Relaxed point defects in KV2AsMo2O12 (P212121)

Each is one defect in a periodic cell, named by the atoms that it adds and removes. Nearby atoms may have rearranged, and its site needn't be the most stable one. Unless it was free, the lattice is the bulk crystal's, which may come from another functional.

One Mo vacancy (As4K4Mo7O48V8, net moment 2 μB), relaxed in r2SCAN+rVV10:
71
Lattice="-10.1424 0 0 0 0 -10.22 0 -10.3319 0" pbc="T T T"
O -5.14 -3.523 -10.208
O -9.713 -6.537 -10.109
O -2.187 -7.359 -9.995
O -7.245 -5.333 -9.995
O -7.79 -2.739 -9.905
Mo -2.888 -8.95 -9.711
K -9.494 -9.321 -9.384
V -1.214 -5.739 -9.417
O -6.971 -0.015 -9.36
Mo -9.373 -2.592 -9.1
O -0.261 -4.036 -9.016
V -6.699 -3.844 -8.66
O -2.822 -5.036 -8.626
O -2.433 -9.512 -8.087
O -5.441 -5.107 -7.877
O -5.881 -2.23 -7.911
As -6.318 -0.603 -7.907
O -3.969 -7.402 -7.785
O -4.922 -10.009 -7.715
O -8.037 -3.937 -7.726
O -0.796 -6.617 -7.611
O -9.466 -1.542 -7.649
As -3.922 -5.711 -7.522
O -9.778 -9.049 -6.741
V -3.805 -8.982 -6.649
O -7.295 -0.213 -6.589
Mo -0.635 -7.722 -6.238
K -0.432 -4.098 -6.083
O -3.322 -5.461 -5.974
V -9.023 -0.734 -5.867
O -2.223 -8.333 -5.714
O -3.687 -0.288 -5.489
O -4.964 -8.326 -5.251
O -0.826 -0.75 -5.323
O -2.69 -2.905 -5.074
O -8.682 -2.083 -5.102
O -5.238 -3.743 -4.99
O -10.023 -6.814 -4.879
O -7.345 -7.152 -4.677
Mo -2.406 -1.21 -4.711
O -8.403 -4.719 -4.609
O -8.545 -9.797 -4.39
V -3.915 -4.421 -4.425
K -6.238 -1.357 -4.143
Mo -5.743 -7.478 -3.926
V -8.628 -6.059 -3.822
O -4.702 -6.075 -3.596
O -1.97 -5.015 -3.641
O -2.617 -0.979 -2.948
As -8.902 -9.572 -2.778
O -4.174 -3.445 -2.614
O -5.754 -8.581 -2.533
O -9.169 -7.976 -2.369
O -7.315 -6.092 -2.414
O -0.168 -0.163 -2.406
O -9.67 -5.348 -2.318
As -1.074 -4.58 -2.316
O -0.769 -2.9 -2.348
O -7.719 -0.026 -1.847
V -1.264 -1.266 -1.524
O -5.265 -1.015 -1.359
Mo -4.322 -2.497 -1.132
O -1.852 -5.018 -0.896
V -6.27 -9.636 -0.82
Mo -8.128 -6.482 -0.764
K -4.491 -6.042 -0.815
O -1.946 -9.977 -0.557
O -2.664 -2.113 -0.531
O -7.314 -7.982 -0.319
O -4.577 -8.941 -0.089
O -0.067 -1.551 -0.07
